Relaxed crystal structures

TiW8 (I4/mmm), relaxed in r2SCAN:
{"group": "I4/mmm", "cell": {"a": 9.501, "c": 3.162}, "sites": [["Ti", "2a", 0, 0, 0], ["W", "8h", 0.3318, 0.3318, 0], ["W", "8i", 0.3324, 0, 0]]}

V3W5 (P4/mmm), relaxed in r2SCAN:
{"group": "P4/mmm", "cell": {"a": 3.096, "c": 12.359}, "sites": [["V", "1a", 0, 0, 0], ["V", "2h", 0.5, 0.5, 0.3768], ["W", "1b", 0, 0, 0.5], ["W", "2g", 0, 0, 0.2523], ["W", "2h", 0.5, 0.5, 0.124]]}

W2BeB (Amm2), relaxed in r2SCAN:
{"group": "Amm2", "cell": {"a": 3.17, "b": 3.179, "c": 8.57}, "sites": [["W", "2a", 0, 0, 0], ["W", "2b", 0.5, 0, 0.2958], ["Be", "2a", 0, 0, 0.7113], ["B", "2b", 0.5, 0, 0.5815]]}

W3B2 (P4/mbm), relaxed in r2SCAN:
{"group": "P4/mbm", "cell": {"a": 6.029, "c": 3.158}, "sites": [["W", "2a", 0, 0, 0], ["W", "4h", 0.1688, 0.6688, 0.5], ["B", "4g", 0.3828, 0.8828, 0]]}

TiW8 (R-3), relaxed in r2SCAN:
{"group": "R-3", "cell": {"a": 7.754, "c": 8.215}, "sites": [["Ti", "3a", 0, 0, 0], ["W", "6c", 0, 0, 0.3345], ["W", "18f", 0.3347, 0.0012, 0.1124]]}
